Relaxed point defects in HfZr3Sn4O12 (P1)

Each is one defect in a periodic cell, named by the atoms that it adds and removes. Nearby atoms may have rearranged, and its site needn't be the most stable one. Unless it was free, the lattice is the bulk crystal's, which may come from another functional.

N in place of one O atom (Hf4NO47Sn16Zr12, charge +1), loosely relaxed in r2SCAN+rVV10:
80
Lattice="-0.8348 -0.0061 10.6206 9.6004 0.0009 5.2795 -0.4134 10.4518 5.3046" pbc="T T T"
Hf 1.321 0.195 0.976
O 0.163 1.632 1.87
O 2.568 1.282 2.478
Zr 1.116 2.423 3.635
O -0.046 6.184 4.544
O -0.072 0.996 4.57
O 1.951 3.937 5.002
O 2.355 1.323 5.162
O 2.343 6.563 5.176
O 7.239 1.34 5.512
Hf 0.928 0.167 6.28
Hf 0.89 5.419 6.288
Sn 3.188 2.772 6.494
Sn 3.206 7.978 6.511
Sn 5.771 0.162 6.695
Sn 5.698 5.357 6.799
Zr 8.074 2.818 6.931
O -0.188 1.646 7.197
O -0.26 6.854 7.189
O 1.737 9.16 7.634
O 1.673 3.919 7.656
O 2.156 1.27 7.83
O 2.144 6.492 7.811
O 6.611 3.942 8.095
O 7.02 1.317 8.186
O 7.012 6.523 8.292
O 9.028 3.569 8.711
Zr 0.716 7.65 8.948
Zr 0.737 2.361 8.958
Sn 3.018 10.323 9.141
Sn 2.97 5.07 9.166
Sn 5.515 2.476 9.314
Sn 5.542 7.689 9.395
Zr 7.87 5.03 9.589
O -0.481 0.992 9.846
O -0.439 6.191 9.865
O 1.448 3.916 10.286
O 1.557 9.154 10.308
O 1.933 1.324 10.447
O 1.952 6.536 10.493
O 6.421 3.846 10.692
O 6.427 9.122 10.721
O 6.74 1.256 10.795
O 6.818 6.517 10.949
O 8.842 4.237 11.379
O 8.846 9.504 11.366
Hf 0.515 5.413 11.627
Sn 2.803 2.741 11.823
Sn 2.803 7.971 11.823
Sn 5.312 0.083 12.034
Zr 7.696 2.642 12.04
Sn 5.549 5.319 12.126
Zr 7.681 8.055 12.252
O -0.679 6.851 12.492
O 1.34 9.151 12.942
O 1.353 3.931 12.954
O 1.734 6.5 13.127
O 6.643 1.183 13.426
O 6.195 9.201 13.364
N 6.665 3.838 13.522
O 6.6 6.625 13.639
O 8.084 3.523 14.012
O 8.629 8.803 14.022
Zr 0.283 7.637 14.267
Sn 2.597 5.095 14.496
Sn 2.603 10.287 14.467
Sn 5.266 2.495 14.651
Sn 5.077 7.785 14.666
Zr 7.448 10.26 14.875
Zr 7.381 5.231 15.096
O 1.126 9.164 15.609
O 6.009 9.12 16.027
O 5.952 3.942 16.126
O 6.299 6.573 16.29
O 8.432 4.28 16.706
O 8.419 9.508 16.684
Zr 7.245 8.046 17.576
O 5.749 9.109 18.696
O 8.201 8.799 19.333
Zr 7.024 10.249 20.188

N in place of one O atom (Hf4NO47Sn16Zr12, charge +3), loosely relaxed in r2SCAN+rVV10:
80
Lattice="-0.8348 -0.0061 10.6206 9.6004 0.0009 5.2795 -0.4134 10.4518 5.3046" pbc="T T T"
Hf 1.309 0.2 0.992
O 0.119 1.555 2.033
O 2.606 1.404 2.5
O -0.16 3.948 3.334
Zr 1.201 2.257 3.784
O -0.07 6.273 4.623
O -0.102 1.012 4.662
O 2.106 3.913 4.879
O 2.382 1.255 5.229
O 2.384 6.544 5.181
O 7.145 1.257 5.552
Hf 0.903 0.132 6.348
Hf 0.919 5.418 6.297
Sn 3.212 8.017 6.518
Sn 3.265 2.692 6.581
Sn 5.702 0.052 6.724
Zr 8.05 2.612 6.789
Sn 5.853 5.304 6.75
O -0.288 6.774 7.219
O -0.277 1.548 7.281
O 1.776 3.92 7.653
O 1.761 9.224 7.661
O 2.135 1.241 7.836
O 2.144 6.53 7.789
O 6.915 3.9 8.094
O 7.009 1.283 8.203
O 6.962 6.567 8.256
Zr 0.703 7.669 8.935
Zr 0.691 2.417 8.969
Sn 3.013 5.124 9.179
Sn 3.047 10.287 9.174
Sn 5.499 7.77 9.346
Sn 5.623 2.481 9.374
Zr 7.805 5.187 9.668
O -0.541 6.26 9.87
O -0.525 1.072 9.97
O 1.567 9.153 10.316
O 1.908 6.571 10.435
O 1.968 1.27 10.47
O 1.577 3.897 10.51
O 6.439 3.927 10.724
O 6.428 9.112 10.713
O 6.793 1.313 10.868
O 6.78 6.534 10.903
O 8.946 4.133 11.195
O 8.861 9.471 11.34
Hf 0.407 5.505 11.505
Sn 2.972 2.605 11.702
Sn 2.804 7.929 11.805
Sn 5.354 0.156 12.033
Sn 5.317 5.356 12.047
Zr 7.704 2.793 12.221
Zr 7.675 8.034 12.238
O -0.71 6.859 12.518
O 1.352 9.071 12.955
O 1.715 6.302 13.103
N 0.037 4.123 13.213
O 6.226 3.926 13.345
O 6.195 9.137 13.378
O 6.605 1.313 13.537
O 6.562 6.523 13.547
O 8.683 3.665 13.925
O 8.637 8.84 13.974
Zr 0.276 7.626 14.254
Sn 2.598 10.262 14.469
Sn 5.119 2.475 14.615
Sn 2.774 5.24 14.632
Sn 5.13 7.696 14.694
Zr 7.423 5.034 14.846
Zr 7.442 10.237 14.9
O 1.109 9.141 15.628
O 6.038 3.843 15.993
O 5.989 9.122 16.032
O 6.371 6.499 16.212
O 8.466 4.126 16.611
O 8.431 9.443 16.647
Zr 7.227 8.035 17.543
O 5.775 9.185 18.677
O 8.219 8.828 19.301
Zr 7.045 10.247 20.192

N in place of one O atom (Hf4NO47Sn16Zr12, charge +2, atomic moments summing to 0.7 μB), loosely relaxed in r2SCAN+rVV10:
80
Lattice="-0.8348 -0.0061 10.6206 9.6004 0.0009 5.2795 -0.4134 10.4518 5.3046" pbc="T T T"
Hf 1.31 0.198 1.001
O 0.139 1.555 2.005
O 2.612 1.406 2.523
O -0.18 3.883 3.221
Zr 1.196 2.294 3.794
O -0.045 6.249 4.613
O -0.111 1.021 4.658
O 2.094 3.898 5.04
O 2.386 1.25 5.239
O 2.386 6.542 5.174
O 7.198 1.285 5.567
Hf 0.898 0.14 6.342
Hf 0.933 5.404 6.303
Sn 3.214 8.016 6.517
Sn 3.258 2.71 6.597
Sn 5.741 0.099 6.727
Sn 5.828 5.316 6.741
Zr 8.101 2.703 6.817
O -0.284 6.782 7.211
O -0.277 1.552 7.275
O 1.764 3.936 7.724
O 1.764 9.223 7.658
O 2.126 1.252 7.842
O 2.152 6.533 7.787
O 6.863 3.911 8.085
O 7.028 1.3 8.222
O 6.984 6.555 8.242
Zr 0.689 7.657 8.935
Zr 0.685 2.417 8.978
Sn 3.006 5.118 9.196
Sn 3.039 10.285 9.186
Sn 5.619 2.477 9.37
Sn 5.523 7.742 9.351
Zr 7.858 5.142 9.631
O -0.558 6.266 9.856
O -0.504 1.043 9.953
O 1.547 9.145 10.312
O 1.891 6.551 10.431
O 1.974 1.263 10.482
O 1.558 3.879 10.534
O 6.46 3.916 10.708
O 6.433 9.113 10.711
O 6.785 1.302 10.881
O 6.819 6.522 10.875
O 8.943 4.142 11.219
O 8.869 9.463 11.338
Hf 0.379 5.471 11.513
Sn 2.956 2.606 11.723
Sn 2.792 7.919 11.804
Sn 5.352 0.149 12.038
Sn 5.338 5.354 12.016
Zr 7.698 2.788 12.219
Zr 7.676 8.03 12.234
O -0.719 6.85 12.519
O 1.346 9.092 12.953
O 1.726 6.36 13.088
O 6.209 3.915 13.338
N 0.21 4.14 13.269
O 6.2 9.149 13.374
O 6.609 1.303 13.541
O 6.55 6.535 13.521
O 8.666 3.647 13.921
O 8.635 8.844 13.971
Zr 0.278 7.628 14.247
Sn 2.594 10.263 14.465
Sn 5.12 2.451 14.64
Sn 2.715 5.215 14.613
Sn 5.122 7.698 14.679
Zr 7.402 5.022 14.845
Zr 7.443 10.245 14.896
O 1.117 9.131 15.625
O 5.967 3.862 15.991
O 5.982 9.122 16.023
O 6.35 6.512 16.195
O 8.387 4.18 16.53
O 8.426 9.445 16.647
Zr 7.224 8.029 17.536
O 5.778 9.176 18.676
O 8.217 8.822 19.3
Zr 7.048 10.249 20.198

N in place of one O atom (Hf8NO95Sn32Zr24, charge -1), relaxed in r2SCAN+rVV10:
160
Lattice="9.183 -0.0021 10.5898 10.0138 -10.4509 -0.0251 10.0217 10.4588 -0.0365" pbc="T T T"
O 7.248 -6.561 0.133
O 7.253 -1.336 0.12
O 17.265 -1.328 0.09
O 7.261 3.891 0.06
O 7.647 -3.921 0.286
O 7.628 1.309 0.268
O 17.672 1.313 0.251
O 7.669 6.532 0.28
O 9.659 -6.153 0.796
O 9.657 -0.93 0.789
O 19.674 -0.918 0.758
O 9.666 4.299 0.775
Hf 11.345 5.421 0.948
Hf 11.348 -5.028 0.953
Hf 1.327 0.189 0.982
Hf 11.339 0.205 0.958
Sn 13.634 -7.685 1.173
Sn 3.619 -2.465 1.211
Sn 13.643 -2.46 1.173
Sn 13.645 2.765 1.169
Sn 6.186 -5.085 1.432
Sn 16.203 -5.123 1.435
Sn 6.196 0.146 1.441
Sn 16.207 0.154 1.393
Zr 8.499 -2.423 1.633
Zr 18.51 -2.425 1.604
Zr 8.472 2.837 1.643
Zr 18.521 2.809 1.6
O 10.198 -8.792 1.821
O 10.197 -3.568 1.819
O 10.203 1.646 1.837
O 10.204 6.894 1.807
O 12.157 -6.511 2.31
O 12.156 -1.283 2.31
O 12.181 3.941 2.298
O 12.167 9.17 2.297
O 12.584 -9.172 2.469
O 12.586 -3.943 2.465
O 12.608 1.282 2.458
O 12.59 6.509 2.461
O 17.052 -1.247 2.739
O 17.055 3.954 2.739
O 7.024 -1.308 2.774
N 7.032 3.952 2.783
O 7.447 -3.929 2.939
O 17.484 -3.843 2.933
O 7.465 1.246 2.918
O 17.471 1.324 2.907
O 9.427 -1.693 3.441
O 19.452 -1.672 3.407
O 19.45 3.541 3.408
O 9.48 3.56 3.438
Zr 11.135 -8.03 3.62
Zr 11.134 -2.797 3.615
Zr 11.133 2.42 3.605
Zr 11.128 7.644 3.612
Sn 13.429 -5.359 3.824
Sn 13.434 -0.132 3.822
Sn 13.435 5.094 3.817
Sn 13.441 10.322 3.815
Sn 16.004 -2.743 4.041
Sn 5.987 2.545 4.002
Sn 16.001 2.482 4.039
Sn 16.002 7.704 4.04
Zr 18.262 -5.432 4.252
Zr 8.283 -0.182 4.293
Zr 18.305 -0.183 4.259
Zr 18.308 5.045 4.256
O 10.001 -4.302 4.487
O 10.006 0.919 4.492
O 20.017 0.936 4.456
O 10 6.153 4.474
O 21.979 -1.287 4.946
O 11.964 -6.517 4.979
O 11.969 -1.293 4.979
O 11.984 3.938 4.974
O 12.378 -3.89 5.141
O 12.385 1.335 5.14
O 22.399 1.341 5.108
O 12.382 6.564 5.133
O 6.835 -1.337 5.427
O 16.853 -1.328 5.395
O 16.857 3.897 5.384
O 16.824 -6.559 5.466
O 17.227 -3.917 5.57
O 7.273 1.302 5.596
O 17.25 1.312 5.554
O 17.26 6.537 5.556
O 19.261 -6.176 6.062
O 9.25 -0.939 6.108
O 19.259 -0.929 6.068
O 19.265 4.3 6.062
Hf 20.949 0.194 6.229
Hf 10.918 5.415 6.241
Hf 10.93 -5.034 6.266
Hf 10.931 0.196 6.263
Sn 13.227 -7.693 6.487
Sn 13.223 -2.462 6.484
Sn 23.234 -2.463 6.451
Sn 13.224 2.769 6.48
Sn 15.806 -10.291 6.693
Sn 15.784 -5.09 6.72
Sn 15.792 0.146 6.702
Sn 15.794 5.373 6.696
Zr 18.092 -7.65 6.918
Zr 18.097 -2.426 6.908
Zr 18.106 2.806 6.901
Zr 18.104 8.038 6.908
O 9.781 -3.572 7.13
O 19.79 -3.571 7.096
O 9.786 1.656 7.131
O 19.801 1.657 7.095
O 11.748 -1.29 7.619
O 21.756 -1.286 7.586
O 11.743 3.934 7.61
O 21.764 3.942 7.582
O 22.179 -3.946 7.741
O 22.188 1.28 7.742
O 12.172 -3.95 7.776
O 12.177 1.277 7.775
O 16.645 3.95 8.022
O 16.643 9.182 8.044
O 16.629 -6.504 8.085
O 16.632 -1.278 8.05
O 17.041 -9.142 8.229
O 17.052 -3.917 8.227
O 17.054 1.307 8.207
O 17.049 6.535 8.21
O 19.03 -6.914 8.728
O 19.024 -1.689 8.72
O 19.034 3.538 8.707
O 19.033 8.761 8.721
Zr 10.719 -2.807 8.928
Zr 20.731 -2.8 8.893
Zr 10.719 2.422 8.92
Zr 20.735 2.425 8.892
Sn 13.016 -0.136 9.133
Sn 23.027 -0.135 9.103
Sn 13.017 5.093 9.123
Sn 23.033 5.093 9.099
Sn 15.586 2.473 9.342
Sn 25.6 2.482 9.328
Sn 15.584 -2.751 9.357
Sn 15.595 7.687 9.368
Zr 27.903 -0.186 9.543
Zr 17.883 -5.416 9.582
Zr 17.881 -0.183 9.577
Zr 17.888 5.038 9.564
O 19.596 -4.298 9.769
O 9.581 0.922 9.793
O 19.593 0.932 9.769
O 19.61 6.153 9.758
O 21.569 3.938 10.249
O 21.561 -6.514 10.258
O 11.547 -1.292 10.286
O 21.56 -1.29 10.253
O 21.977 -3.886 10.419
O 11.961 1.335 10.448
O 21.975 1.339 10.417
O 21.984 6.565 10.416
